Relaxed structures from a DFT study of a vacancy of O next to a vacancy of Si in HfSiO4 (I41/amd)

They can include metastable forms and reference structures, such as a clean host or a free molecule. Learned potentials proposed many of the starting structures, and made any amorphous part.

A periodic cell (Hf30O119Si29, charge -2), relaxed in HSE06:
178
Lattice="9.8859 3.2953 8.9375 3.2953 -9.8859 -8.9375 -3.2953 9.8859 -8.9375" pbc="T T T"
O 0.001 1.204 -15.981
Si 0.005 -0.001 -14.898
O 1.223 -3.271 -14.47
O 1.212 0.001 -13.818
Hf 3.307 0.022 -13.398
Si 0.002 3.308 -13.43
O 3.298 -2.08 -12.991
O 3.28 2.072 -12.97
O -0.007 2.098 -12.347
O 0.004 4.515 -12.341
Si 3.294 -3.293 -11.918
Hf -0.004 0.03 -11.917
Si 3.313 3.3 -11.925
O 2.079 0.002 -11.493
O 4.503 -0.004 -11.488
O -2.081 6.573 -11.485
O 2.076 -3.291 -10.846
O 4.503 -3.306 -10.842
O 2.094 3.285 -10.839
O 4.517 3.357 -10.837
Si 3.298 -6.585 -10.432
Si 3.293 0.001 -10.418
Hf 6.589 3.098 -10.429
Hf 0.007 3.301 -10.44
O 6.581 -1.262 -9.983
O 0.011 1.227 -10.033
O 0.012 5.381 -10.016
O 6.585 1.148 -9.853
O 3.307 -7.804 -9.368
O 3.28 -5.371 -9.36
O 3.275 5.386 -9.362
O 3.293 -1.217 -9.349
O 3.318 1.217 -9.347
Hf 3.303 -3.293 -8.937
Si 6.581 -0.109 -8.865
Si -0.001 0.017 -8.944
Hf 3.301 3.301 -8.945
Si 0.002 6.59 -8.936
O 1.21 -3.291 -8.531
O 5.372 -3.302 -8.517
O 1.218 3.308 -8.524
O 5.369 3.275 -8.497
O 7.813 3.267 -8.496
O 5.351 -6.586 -7.915
O 1.234 0.01 -7.904
O -1.209 6.587 -7.859
O 1.217 6.589 -7.863
O 5.365 -0.082 -7.802
O 7.805 -0.079 -7.807
Hf 3.321 -6.596 -7.453
Si 6.593 -3.302 -7.451
Si 0.002 3.306 -7.452
Hf 3.304 6.597 -7.462
Hf 3.263 -0.002 -7.422
Si 6.591 3.266 -7.436
O 3.272 -4.509 -7.04
O 3.284 -2.091 -7.032
O 3.299 2.083 -7.031
O 9.893 2.073 -7.025
O 3.297 4.51 -7.039
O 6.575 -4.497 -6.367
O 6.608 -2.099 -6.356
O 0.012 2.109 -6.369
O 6.591 2.055 -6.359
O -0.012 4.519 -6.373
O 6.591 4.483 -6.364
O 0.002 8.661 -6.378
Hf 6.702 -6.595 -5.985
Si 3.278 -3.302 -5.958
Si 3.303 3.298 -5.962
Hf 0.015 6.596 -5.953
Hf 6.595 6.567 -5.99
Hf 6.579 -0.019 -5.926
O 4.491 -6.584 -5.569
O 2.087 -0.003 -5.555
O 2.091 6.585 -5.55
O 4.517 6.587 -5.572
O 8.657 6.593 -5.56
O 4.512 -0.007 -5.511
O 8.675 0.022 -5.518
O 2.072 -3.31 -4.877
O 4.493 -3.288 -4.883
O 2.092 3.307 -4.886
O 4.516 3.288 -4.887
O 8.674 3.3 -4.888
O 2.077 9.89 -4.871
O 8.696 -3.331 -4.826
Hf 6.572 -3.321 -4.474
Si 3.273 -0.003 -4.468
Si 9.895 0.06 -4.471
Hf 0.02 3.277 -4.473
Si 3.31 6.605 -4.476
Hf 6.594 3.29 -4.444
O -0.008 5.378 -4.056
O 6.593 5.381 -4.064
O 6.591 7.803 -4.076
O 6.557 -5.353 -4.027
O 6.601 -1.224 -4.049
O 0.028 1.234 -4.029
O 6.592 1.203 -4.036
O 3.274 -1.216 -3.386
O 9.9 -1.156 -3.382
O 3.282 1.21 -3.391
O 9.89 1.246 -3.383
O 3.313 5.372 -3.42
O 3.302 7.8 -3.396
Hf 3.285 -3.293 -2.978
Hf 9.887 -3.127 -2.985
Si 6.59 -0.014 -2.967
Hf 3.31 3.297 -2.979
Si 6.597 6.599 -2.991
Hf 3.293 10.027 -2.961
O 5.374 -3.275 -2.566
O 7.808 -3.275 -2.562
O 11.963 -3.279 -2.567
O 1.211 3.312 -2.574
O 5.386 3.294 -2.568
O 7.804 3.301 -2.567
O 5.38 9.871 -2.545
O 1.194 -0.017 -1.898
O 5.367 -0.033 -1.91
O 7.818 -0.029 -1.912
O 5.385 6.606 -1.918
O 7.817 6.617 -1.925
Si 6.587 -3.279 -1.49
Hf 3.281 0.003 -1.494
Hf 9.883 0.045 -1.46
Si 6.594 3.294 -1.455
Hf 3.306 6.596 -1.522
Si 6.589 9.87 -1.475
O 9.889 -4.537 -1.276
O 3.287 -2.084 -1.072
O 9.894 -2.094 -1.082
O 3.277 2.08 -1.1
O 9.896 2.098 -1.089
O 3.287 4.508 -1.107
O 6.594 2.024 -0.481
O 6.596 4.556 -0.47
O 6.595 -2.075 -0.408
O 6.596 8.665 -0.39
O 6.573 11.091 -0.405
Si 9.895 -3.388 -0.081
Hf 13.173 -6.587 -0.008
Hf 6.581 0.044 0.011
Si 3.293 3.297 -0.018
Hf 6.592 6.544 -0.004
O 2.075 -0.009 0.412
O 4.495 -0.01 0.408
O 8.68 -0.002 0.405
O 4.509 6.589 0.412
O 8.681 6.606 0.404
O 8.682 -3.385 1.004
O 11.099 -3.386 1.01
O 4.503 3.286 1.023
O 8.673 3.297 1.03
Si 3.289 -0.008 1.489
Si 9.885 -0.014 1.49
Hf 6.591 9.875 1.497
O 6.598 -1.23 1.927
O 6.586 1.175 1.901
Hf 6.586 3.299 1.882
O 6.594 5.425 1.892
O 6.6 7.828 1.968
O 9.882 -1.251 2.529
O 3.281 1.192 2.567
O 9.893 1.181 2.572
Si 6.59 -0.006 3
Hf 9.765 3.293 2.958
Si 6.593 6.583 3.001
O 7.897 3.347 3.366
O 5.277 3.354 3.363
O 7.807 0.004 4.066
O 7.785 6.558 4.111
Hf 9.867 0.01 4.477
O 9.897 2.063 4.91
O 6.59 2.089 5.777
Si 9.863 3.296 5.95
O 8.66 3.35 7.039

A periodic cell (Hf30O119Si29, charge -3, net moment 1 μB), relaxed in HSE06:
178
Lattice="9.8859 3.2953 8.9375 3.2953 -9.8859 -8.9375 -3.2953 9.8859 -8.9375" pbc="T T T"
O 0.004 1.207 -15.971
Si 0.004 -0.005 -14.898
O 1.219 -3.282 -14.48
O 1.212 -0.007 -13.818
Hf 3.308 0.023 -13.401
Si 0.006 3.3 -13.419
O 3.293 -2.081 -12.993
O 3.269 2.071 -12.973
O -0.003 2.088 -12.341
O 0.007 4.511 -12.335
Si 3.295 -3.295 -11.921
Si 3.301 3.303 -11.931
O 2.077 -0.005 -11.495
O 4.497 0.001 -11.495
O -2.074 6.573 -11.487
O 2.081 -3.293 -10.846
O 4.503 -3.302 -10.843
O 2.082 3.29 -10.845
O 4.49 3.347 -10.834
Hf 6.59 3.213 -10.529
Si 3.305 -6.587 -10.424
Si 3.292 0.001 -10.422
Hf 0.009 3.292 -10.435
O 6.581 -1.237 -9.977
O 0.014 1.213 -10.037
O 0.01 5.379 -10.014
O 6.585 1.195 -9.891
O 3.309 -7.801 -9.352
O 3.286 -5.371 -9.354
O 3.299 -1.217 -9.352
O 3.307 1.216 -9.349
O 3.274 5.391 -9.347
Si 0.004 -0.004 -8.955
Hf 3.299 -3.294 -8.939
Si 6.58 -0.051 -8.89
Hf 3.313 3.302 -8.948
Si 0 6.59 -8.938
O 1.214 -3.301 -8.531
O 5.371 -3.294 -8.522
O 1.22 3.305 -8.529
O 5.36 3.297 -8.5
O 7.822 3.288 -8.5
O 5.353 -6.581 -7.913
O 1.239 -0.003 -7.912
O -1.212 6.587 -7.863
O 1.212 6.594 -7.862
O 5.367 -0.045 -7.817
O 7.802 -0.044 -7.823
Si 6.59 -3.292 -7.453
Si 0.007 3.305 -7.453
Si 6.591 3.283 -7.456
Hf 3.323 -6.595 -7.439
Hf 3.269 0.002 -7.428
Hf 3.299 6.601 -7.449
O 3.282 -4.506 -7.034
O 3.291 -2.089 -7.033
O 3.295 2.086 -7.031
O 9.893 2.073 -7.028
O 3.289 4.516 -7.031
O 6.571 -4.491 -6.375
O 6.598 -2.085 -6.368
O 0.021 2.105 -6.376
O 6.591 2.072 -6.369
O -0.003 4.521 -6.379
O 6.591 4.494 -6.366
O -0.002 8.661 -6.381
Hf 6.703 -6.589 -5.99
Si 3.288 -3.298 -5.956
Si 3.296 3.3 -5.96
Hf 0.005 6.594 -5.954
Hf 6.593 6.578 -5.966
Hf 6.585 -0.008 -5.941
O 4.491 -6.587 -5.565
O 2.095 -0.004 -5.56
O 4.51 6.592 -5.552
O 4.517 -0.002 -5.518
O 8.675 0.013 -5.532
O 2.084 6.592 -5.546
O 8.659 6.592 -5.539
O 2.078 -3.307 -4.878
O 4.501 -3.285 -4.881
O 8.675 -3.315 -4.855
O 2.087 3.306 -4.883
O 4.512 3.291 -4.888
O 8.673 3.295 -4.889
O 2.072 9.889 -4.881
Hf 6.597 -3.317 -4.472
Si 3.28 -0.001 -4.472
Si 9.892 0.011 -4.468
Hf -0.002 3.274 -4.469
Hf 6.592 3.293 -4.454
Si 3.299 6.61 -4.466
O 6.594 -1.22 -4.055
O -0.001 5.378 -4.057
O 6.59 5.381 -4.055
O 6.592 7.805 -4.066
O 6.544 -5.355 -4.039
O 0.044 1.23 -4.04
O 6.593 1.207 -4.043
O 3.28 -1.214 -3.391
O 9.898 -1.195 -3.394
O 3.289 1.212 -3.396
O 9.887 1.224 -3.397
O 3.304 5.374 -3.415
O 3.293 7.802 -3.386
Hf 3.291 -3.294 -2.98
Si 6.588 -0.012 -2.974
Hf 3.305 3.303 -2.981
Hf 9.88 3.301 -2.981
Si 6.596 6.6 -2.982
Hf 3.294 10.059 -2.959
Hf 9.887 -3.298 -2.938
O 5.367 -3.276 -2.558
O 7.795 -3.288 -2.551
O 11.977 -3.294 -2.556
O 1.218 3.31 -2.565
O 5.384 3.297 -2.571
O 7.802 3.299 -2.571
O 5.388 9.877 -2.552
O 1.21 -0.012 -1.906
O 5.366 -0.028 -1.915
O 7.81 -0.029 -1.914
O 5.382 6.609 -1.914
O 7.818 6.615 -1.921
Si 6.58 -3.28 -1.482
Hf 3.284 0.006 -1.494
Hf 9.882 -0.005 -1.493
Si 6.593 3.296 -1.459
Hf 3.303 6.617 -1.517
Si 6.593 9.872 -1.479
O 9.89 -4.533 -1.124
O 3.287 -2.083 -1.073
O 9.894 -2.097 -1.057
O 3.278 2.086 -1.101
O 9.898 2.077 -1.101
O 3.285 4.517 -1.107
O 6.591 2.026 -0.486
O 6.596 4.559 -0.475
O 6.588 -2.073 -0.403
O 6.595 8.665 -0.396
O 6.585 11.09 -0.408
Hf 13.163 -6.589 -0.011
Si 9.895 -3.342 -0.015
Hf 6.586 0.045 0.008
Si 3.292 3.305 -0.022
Hf 6.591 6.547 0.006
O 2.075 -0.007 0.409
O 4.496 -0.008 0.407
O 8.679 -0.011 0.404
O 4.506 6.597 0.411
O 8.685 6.602 0.404
O 4.504 3.293 1.015
O 8.678 3.288 1.018
O 8.677 -3.334 1.061
O 11.104 -3.335 1.067
Si 3.287 -0.007 1.487
Si 9.887 -0.014 1.485
Hf 6.588 9.873 1.496
O 6.592 -1.228 1.928
O 6.589 1.175 1.895
Hf 6.589 3.302 1.884
O 6.594 5.426 1.892
O 6.598 7.822 1.952
O 9.885 -1.237 2.546
O 3.276 1.194 2.563
O 9.899 1.186 2.564
Hf 9.772 3.294 2.949
Si 6.589 -0.003 2.999
Si 6.594 6.587 3.01
O 5.273 3.333 3.351
O 7.907 3.332 3.352
O 7.811 0.002 4.057
O 7.808 6.571 4.082
Hf 9.868 0.014 4.472
O 9.911 2.064 4.903
O 6.591 2.081 5.724
Si 9.878 3.297 5.943
O 8.69 3.339 7.042

A periodic cell (Hf30O119Si29, charge -2), relaxed in DD-r2SCAN (26.9% exact exchange):
178
Lattice="9.8282 3.2761 8.9057 3.2761 -9.8282 -8.9057 -3.2761 9.8282 -8.9057" pbc="T T T"
O 0.001 1.203 -15.919
Si 0.004 0.003 -14.844
O 1.217 -3.249 -14.414
O 1.206 0.003 -13.772
Hf 3.286 0.025 -13.35
Si 0.003 3.291 -13.381
O 3.278 -2.063 -12.94
O 3.259 2.061 -12.919
O -0.007 2.087 -12.306
O 0.005 4.494 -12.3
Si 3.275 -3.271 -11.875
Hf -0.005 0.032 -11.872
Si 3.292 3.285 -11.882
O 2.064 0.005 -11.447
O 4.477 -0.002 -11.443
O -2.068 6.538 -11.44
O 2.062 -3.269 -10.811
O 4.478 -3.283 -10.807
O 2.079 3.268 -10.803
O 4.49 3.344 -10.801
Si 3.28 -6.543 -10.395
Si 3.273 0.004 -10.381
Hf 6.55 3.088 -10.396
Hf 0.007 3.285 -10.401
O 0.007 1.224 -9.992
O 0.012 5.352 -9.976
O 6.542 -1.25 -9.945
O 6.546 1.148 -9.817
O 3.291 -7.756 -9.337
O 3.261 -5.335 -9.33
O 3.272 -1.208 -9.319
O 3.298 1.215 -9.317
O 3.254 5.356 -9.332
Hf 3.283 -3.271 -8.905
Si -0.007 0.019 -8.91
Hf 3.282 3.286 -8.913
Si 0.001 6.555 -8.903
Si 6.541 -0.102 -8.835
O 1.204 -3.27 -8.497
O 5.339 -3.278 -8.483
O 1.213 3.292 -8.489
O 5.336 3.262 -8.464
O 7.769 3.254 -8.463
O 5.322 -6.543 -7.888
O 1.224 0.014 -7.879
O 5.33 -0.077 -7.779
O 7.759 -0.073 -7.784
O -1.205 6.552 -7.835
O 1.211 6.554 -7.838
Hf 3.303 -6.554 -7.426
Si 6.553 -3.279 -7.424
Hf 3.243 0.002 -7.396
Si 0.002 3.29 -7.425
Si 6.552 3.251 -7.411
Hf 3.285 6.562 -7.435
O 3.253 -4.481 -7.01
O 3.264 -2.074 -7.003
O 3.279 2.074 -7.001
O 9.834 2.063 -6.996
O 3.278 4.489 -7.009
O -0.012 4.498 -6.353
O 0.001 8.613 -6.358
O 6.535 -4.469 -6.348
O 6.569 -2.081 -6.338
O 6.552 2.045 -6.342
O 0.013 2.098 -6.349
O 6.553 4.461 -6.344
Hf 6.661 -6.553 -5.96
Hf 6.557 6.532 -5.967
Si 3.259 -3.279 -5.936
Hf 6.54 -0.015 -5.906
Si 3.284 3.283 -5.94
Hf 0.014 6.561 -5.931
O 4.468 -6.542 -5.544
O 2.071 0.001 -5.531
O 4.485 -0.003 -5.488
O 8.621 0.026 -5.495
O 2.077 6.55 -5.526
O 4.492 6.552 -5.548
O 8.607 6.558 -5.535
O 2.058 -3.288 -4.863
O 4.468 -3.264 -4.87
O 2.079 3.293 -4.872
O 4.491 3.273 -4.873
O 8.621 3.283 -4.873
O 2.063 9.835 -4.859
O 8.643 -3.308 -4.814
Hf 6.533 -3.297 -4.459
Si 3.252 0.001 -4.451
Si 9.836 0.061 -4.454
Hf 0.021 3.262 -4.457
Si 3.291 6.572 -4.46
Hf 6.556 3.274 -4.428
O 6.553 7.762 -4.057
O 6.512 -5.317 -4.009
O 6.562 -1.215 -4.031
O 0.033 1.232 -4.011
O 6.553 1.201 -4.017
O -0.009 5.348 -4.037
O 6.554 5.351 -4.045
O 3.253 -1.206 -3.378
O 9.842 -1.15 -3.375
O 3.262 1.209 -3.383
O 9.832 1.241 -3.374
O 3.294 5.345 -3.41
O 3.282 7.763 -3.388
Hf 3.265 -3.27 -2.967
Hf 9.83 -3.113 -2.977
Si 6.551 -0.011 -2.956
Hf 3.291 3.283 -2.968
Si 6.559 6.564 -2.98
Hf 3.273 9.969 -2.953
O 5.341 -3.251 -2.553
O 11.892 -3.258 -2.554
O 1.206 3.298 -2.56
O 5.353 3.279 -2.554
O 7.759 3.285 -2.553
O 7.764 -3.254 -2.549
O 5.346 9.815 -2.532
O 1.189 -0.015 -1.894
O 5.334 -0.029 -1.907
O 7.773 -0.027 -1.909
O 5.352 6.571 -1.914
O 7.773 6.582 -1.921
Si 6.548 -3.257 -1.485
Hf 3.262 0.007 -1.487
Hf 9.825 0.045 -1.455
Hf 3.286 6.562 -1.515
Si 6.549 9.816 -1.469
Si 6.555 3.278 -1.449
O 9.832 -4.512 -1.266
O 3.268 -2.067 -1.064
O 9.837 -2.081 -1.077
O 3.26 2.071 -1.09
O 9.835 2.087 -1.08
O 3.271 4.487 -1.096
O 6.556 2.016 -0.48
O 6.557 4.532 -0.469
O 6.557 -2.058 -0.41
O 6.557 8.617 -0.391
O 6.533 11.032 -0.408
Si 9.838 -3.366 -0.08
Hf 13.097 -6.544 -0.008
Hf 6.543 0.044 0.012
Si 3.279 3.282 -0.016
Hf 6.553 6.512 -0.003
O 2.061 -0.005 0.415
O 4.47 -0.008 0.411
O 8.628 -0.001 0.407
O 4.483 6.556 0.415
O 8.629 6.572 0.407
O 8.631 -3.362 0.997
O 11.037 -3.363 1.003
O 4.483 3.27 1.019
O 8.615 3.28 1.026
Si 3.269 -0.004 1.485
Si 9.828 -0.011 1.484
Hf 6.552 9.822 1.492
O 6.559 -1.221 1.925
O 6.548 1.172 1.896
Hf 6.547 3.284 1.871
O 6.556 5.398 1.884
O 6.561 7.788 1.966
O 9.825 -1.243 2.517
O 3.26 1.191 2.555
O 9.836 1.179 2.559
Si 6.551 -0.001 2.989
Hf 9.71 3.277 2.951
Si 6.555 6.547 2.989
O 5.247 3.342 3.358
O 7.85 3.336 3.361
O 7.763 0.006 4.047
O 7.742 6.522 4.091
Hf 9.809 0.013 4.461
O 9.84 2.053 4.897
O 6.551 2.083 5.751
Si 9.807 3.28 5.93
O 8.61 3.338 7.011

A periodic cell (Hf30O119Si29, charge -3, net moment 1 μB), relaxed in DD-r2SCAN (26.9% exact exchange):
178
Lattice="9.8282 3.2761 8.9057 3.2761 -9.8282 -8.9057 -3.2761 9.8282 -8.9057" pbc="T T T"
O 0.004 1.203 -15.908
Si 0.004 -0.004 -14.843
O 1.212 -3.262 -14.423
O 1.205 -0.007 -13.77
Hf 3.287 0.023 -13.351
Si 0.008 3.282 -13.369
O 3.273 -2.066 -12.941
O 3.247 2.059 -12.921
O -0.003 2.074 -12.299
O 0.008 4.487 -12.293
Si 3.275 -3.274 -11.876
Si 3.28 3.285 -11.887
O 2.061 -0.005 -11.448
O 4.471 0.001 -11.449
O -2.062 6.535 -11.44
O 2.067 -3.273 -10.809
O 4.478 -3.281 -10.807
O 2.067 3.272 -10.808
O 4.463 3.33 -10.796
Hf 6.551 3.196 -10.496
Si 3.286 -6.547 -10.385
Si 3.272 0.002 -10.383
Hf 0.008 3.274 -10.395
O 0.01 1.207 -9.994
O 0.01 5.348 -9.972
O 6.541 -1.227 -9.938
O 6.545 1.194 -9.854
O 3.291 -7.755 -9.32
O 3.267 -5.337 -9.322
O 3.278 -1.21 -9.32
O 3.286 1.212 -9.318
O 3.253 5.359 -9.316
Hf 3.279 -3.273 -8.905
Si 6.54 -0.045 -8.858
Hf 3.293 3.285 -8.915
Si -0.001 6.553 -8.904
O 1.209 -3.281 -8.495
O 5.338 -3.273 -8.487
O 1.215 3.287 -8.492
O 5.327 3.278 -8.465
O 7.777 3.27 -8.465
O 5.324 -6.54 -7.886
O 1.228 -0.002 -7.885
O 5.332 -0.041 -7.793
O 7.757 -0.04 -7.799
O -1.207 6.55 -7.837
O 1.206 6.557 -7.836
Hf 3.304 -6.555 -7.411
Si 6.55 -3.271 -7.425
Hf 3.248 0.003 -7.4
Si 0.007 3.286 -7.424
Si 6.552 3.265 -7.429
Hf 3.279 6.564 -7.42
O 3.264 -4.48 -7.004
O 3.271 -2.073 -7.002
O 3.275 2.074 -7
O 9.835 2.061 -6.998
O 3.27 4.493 -7
O 6.531 -4.464 -6.354
O 0.023 2.092 -6.355
O -0.003 4.497 -6.359
O -0.003 8.611 -6.36
O 6.558 -2.069 -6.348
O 6.551 2.06 -6.349
O 6.552 4.47 -6.346
Hf 6.661 -6.549 -5.963
Si 3.269 -3.277 -5.933
Hf 6.546 -0.006 -5.919
Si 3.276 3.283 -5.937
Hf 6.555 6.54 -5.942
Hf 0.004 6.556 -5.931
O 4.468 -6.548 -5.539
O 2.079 -0.002 -5.534
O 4.49 0 -5.493
O 8.621 0.014 -5.507
O 2.07 6.555 -5.52
O 4.485 6.555 -5.526
O 8.609 6.555 -5.513
O 2.064 -3.288 -4.863
O 4.475 -3.263 -4.866
O 2.074 3.291 -4.867
O 4.487 3.274 -4.873
O 8.62 3.276 -4.873
O 2.057 9.831 -4.867
O 8.622 -3.294 -4.842
Hf 6.557 -3.295 -4.455
Si 3.259 0.001 -4.454
Hf -0.002 3.257 -4.451
Si 9.833 0.01 -4.45
Hf 6.553 3.275 -4.437
Si 3.28 6.576 -4.448
O 6.501 -5.321 -4.018
O 6.554 -1.213 -4.036
O 0.049 1.226 -4.019
O 6.554 1.203 -4.023
O -0.001 5.346 -4.037
O 6.551 5.349 -4.035
O 6.555 7.762 -4.046
O 3.26 -1.207 -3.381
O 9.84 -1.192 -3.384
O 3.269 1.209 -3.386
O 9.828 1.218 -3.387
O 3.285 5.346 -3.403
O 3.273 7.764 -3.377
Hf 3.271 -3.274 -2.968
Si 6.548 -0.01 -2.962
Hf 3.286 3.286 -2.968
Hf 9.822 3.281 -2.968
Si 6.558 6.563 -2.97
Hf 9.829 -3.288 -2.928
Hf 3.273 9.996 -2.949
O 5.351 3.279 -2.556
O 7.757 3.28 -2.556
O 5.334 -3.254 -2.543
O 7.75 -3.268 -2.537
O 11.906 -3.274 -2.542
O 1.214 3.294 -2.549
O 5.354 9.819 -2.538
O 1.205 -0.01 -1.901
O 5.332 -0.026 -1.911
O 7.765 -0.028 -1.909
O 5.349 6.573 -1.909
O 7.773 6.578 -1.916
Si 6.541 -3.26 -1.476
Hf 3.265 0.008 -1.486
Hf 9.824 -0.007 -1.487
Si 6.554 3.278 -1.451
Hf 3.283 6.58 -1.508
Si 6.553 9.815 -1.472
O 9.832 -4.51 -1.111
O 3.268 -2.068 -1.064
O 3.261 2.074 -1.09
O 9.837 2.063 -1.09
O 3.269 4.495 -1.095
O 9.837 -2.083 -1.048
O 6.552 2.015 -0.483
O 6.557 4.534 -0.473
O 6.55 -2.058 -0.403
O 6.556 8.615 -0.396
O 6.546 11.029 -0.409
Hf 13.086 -6.548 -0.01
Si 9.838 -3.322 -0.013
Hf 6.548 0.044 0.011
Si 3.278 3.288 -0.018
Si 9.826 3.271 -0.014
Hf 6.553 6.513 0.009
O 2.06 -0.005 0.414
O 4.471 -0.007 0.412
O 8.627 -0.012 0.408
O 4.48 6.562 0.415
O 8.632 6.566 0.409
O 4.484 3.276 1.013
O 8.62 3.269 1.015
O 8.626 -3.314 1.055
O 11.042 -3.315 1.062
Si 3.267 -0.005 1.483
Si 9.829 -0.013 1.481
Hf 6.548 9.818 1.493
O 6.553 -1.221 1.927
O 6.55 1.17 1.891
Hf 6.551 3.285 1.874
O 6.555 5.396 1.887
O 6.559 7.781 1.95
O 9.827 -1.23 2.534
O 3.255 1.19 2.553
O 9.842 1.181 2.552
Hf 9.716 3.276 2.943
Si 6.55 0 2.99
Si 6.555 6.55 2.999
O 5.243 3.317 3.347
O 7.86 3.316 3.348
O 7.767 0.001 4.04
O 7.764 6.535 4.062
Hf 9.81 0.015 4.458
O 9.855 2.052 4.892
O 6.553 2.071 5.698
Si 9.822 3.28 5.924
O 8.639 3.322 7.015

A periodic cell (Hf30O119Si29, charge -2), relaxed in r2SCAN:
178
Lattice="9.8719 3.2906 8.956 3.2906 -9.8719 -8.956 -3.2906 9.8719 -8.956" pbc="T T T"
O 0.002 1.21 -16.011
Si 0.005 0.002 -14.928
O 1.225 -3.264 -14.497
O 1.214 0.003 -13.848
Si 0.003 3.306 -13.457
Hf 3.301 0.025 -13.426
O 3.293 -2.07 -13.015
O 3.274 2.068 -12.995
O -0.007 2.094 -12.373
O 0.005 4.515 -12.368
Si 3.289 -3.285 -11.942
Hf -0.005 0.032 -11.94
Si 3.306 3.299 -11.949
O 2.071 0.004 -11.513
O 4.5 0 -11.51
O -2.075 6.567 -11.506
O 2.069 -3.283 -10.87
O 4.5 -3.298 -10.866
O 2.086 3.282 -10.863
O 4.513 3.358 -10.863
Si 3.294 -6.572 -10.454
Hf 6.579 3.103 -10.456
Hf 0.007 3.3 -10.46
Si 3.288 0.004 -10.439
O 6.57 -1.257 -10.003
O 0.006 1.231 -10.049
O 0.012 5.373 -10.034
O 6.575 1.155 -9.878
O 3.305 -7.793 -9.388
O 3.275 -5.357 -9.381
O 3.288 -1.216 -9.37
O 3.313 1.223 -9.368
O 3.269 5.378 -9.383
Hf 3.298 -3.285 -8.956
Si -0.007 0.02 -8.959
Hf 3.296 3.3 -8.963
Si 0.001 6.584 -8.954
Si 6.57 -0.102 -8.885
O 1.211 -3.284 -8.547
O 5.361 -3.294 -8.532
O 1.22 3.305 -8.539
O 5.357 3.277 -8.514
O 7.806 3.268 -8.514
O 5.343 -6.572 -7.931
O 1.232 0.013 -7.922
O -1.212 6.581 -7.877
O 1.218 6.583 -7.881
O 5.352 -0.075 -7.822
O 7.796 -0.071 -7.828
Hf 3.318 -6.584 -7.467
Si 6.583 -3.294 -7.466
Si 0.001 3.304 -7.467
Si 6.581 3.266 -7.453
Hf 3.3 6.591 -7.477
Hf 3.256 0.002 -7.437
O 3.267 -4.503 -7.052
O 3.291 4.511 -7.051
O 3.278 -2.081 -7.044
O 3.294 2.081 -7.042
O 9.878 2.07 -7.037
O 6.565 -4.491 -6.382
O 6.599 -2.089 -6.371
O 0.012 2.104 -6.383
O 6.581 2.053 -6.376
O -0.013 4.519 -6.387
O 6.582 4.483 -6.379
O 0.002 8.649 -6.392
Hf 6.692 -6.582 -5.994
Si 3.273 -3.294 -5.97
Si 3.299 3.297 -5.974
Hf 0.015 6.59 -5.964
Hf 6.586 6.561 -6.001
Hf 6.569 -0.014 -5.939
O 4.49 -6.572 -5.578
O 2.078 0.001 -5.564
O 2.084 6.579 -5.558
O 4.514 6.581 -5.581
O 8.643 6.587 -5.568
O 4.508 -0.003 -5.52
O 8.658 0.025 -5.528
O 2.065 -3.303 -4.889
O 4.49 -3.279 -4.896
O 2.086 3.307 -4.897
O 4.513 3.287 -4.898
O 8.658 3.297 -4.899
O 2.07 9.882 -4.884
O 8.679 -3.327 -4.839
Hf 6.561 -3.311 -4.484
Si 3.267 0.001 -4.477
Si 9.88 0.061 -4.48
Hf 0.022 3.276 -4.482
Hf 6.585 3.289 -4.454
Si 3.305 6.602 -4.484
O 6.592 -1.223 -4.057
O -0.009 5.37 -4.062
O 6.583 5.373 -4.069
O 6.581 7.799 -4.082
O 6.542 -5.339 -4.035
O 0.033 1.238 -4.037
O 6.582 1.209 -4.042
O 3.268 -1.214 -3.396
O 9.885 -1.158 -3.391
O 3.276 1.216 -3.4
O 9.876 1.248 -3.391
O 3.309 5.367 -3.427
O 3.297 7.8 -3.406
Hf 3.28 -3.285 -2.983
Hf 9.873 -3.128 -2.994
Si 6.58 -0.011 -2.973
Hf 3.306 3.297 -2.984
Si 6.588 6.594 -2.997
Hf 3.287 10.019 -2.97
O 5.362 -3.266 -2.569
O 7.8 -3.269 -2.566
O 11.944 -3.273 -2.571
O 1.215 3.312 -2.576
O 5.375 3.293 -2.57
O 7.796 3.299 -2.57
O 5.367 9.86 -2.548
O 1.197 -0.015 -1.904
O 5.355 -0.03 -1.917
O 7.81 -0.027 -1.919
O 5.373 6.601 -1.923
O 7.81 6.612 -1.93
Si 6.577 -3.271 -1.493
Hf 3.277 0.007 -1.496
Hf 9.868 0.045 -1.463
Si 6.585 3.292 -1.458
Hf 3.301 6.591 -1.524
Si 6.578 9.859 -1.478
O 9.876 -4.534 -1.275
O 3.282 -2.074 -1.072
O 9.88 -2.087 -1.084
O 3.277 2.078 -1.097
O 9.877 2.094 -1.087
O 3.287 4.509 -1.104
O 6.585 2.022 -0.482
O 6.587 4.555 -0.472
O 6.586 -2.065 -0.41
O 6.586 8.653 -0.392
O 6.562 11.084 -0.409
Si 9.882 -3.381 -0.081
Hf 13.155 -6.573 -0.008
Hf 6.572 0.046 0.011
Si 3.294 3.297 -0.015
Hf 6.582 6.54 -0.004
O 2.068 -0.005 0.416
O 4.493 -0.008 0.412
O 8.663 -0.001 0.408
O 4.506 6.585 0.416
O 8.665 6.601 0.408
O 8.667 -3.377 1.004
O 11.088 -3.378 1.011
O 4.506 3.286 1.03
O 8.651 3.295 1.036
Si 3.284 -0.004 1.493
Si 9.871 -0.011 1.493
Hf 6.581 9.865 1.5
O 6.589 -1.23 1.935
O 6.577 1.179 1.905
Hf 6.576 3.298 1.888
O 6.585 5.418 1.894
O 6.591 7.824 1.976
O 9.867 -1.25 2.533
O 3.275 1.198 2.571
O 9.879 1.187 2.575
Si 6.58 -0.002 3.006
Hf 9.751 3.291 2.966
Si 6.584 6.576 3.006
O 7.882 3.347 3.385
O 5.273 3.353 3.382
O 7.799 0.01 4.072
O 7.778 6.548 4.116
Hf 9.853 0.013 4.486
O 9.883 2.06 4.922
O 6.58 2.098 5.778
Si 9.851 3.295 5.963
O 8.645 3.352 7.05
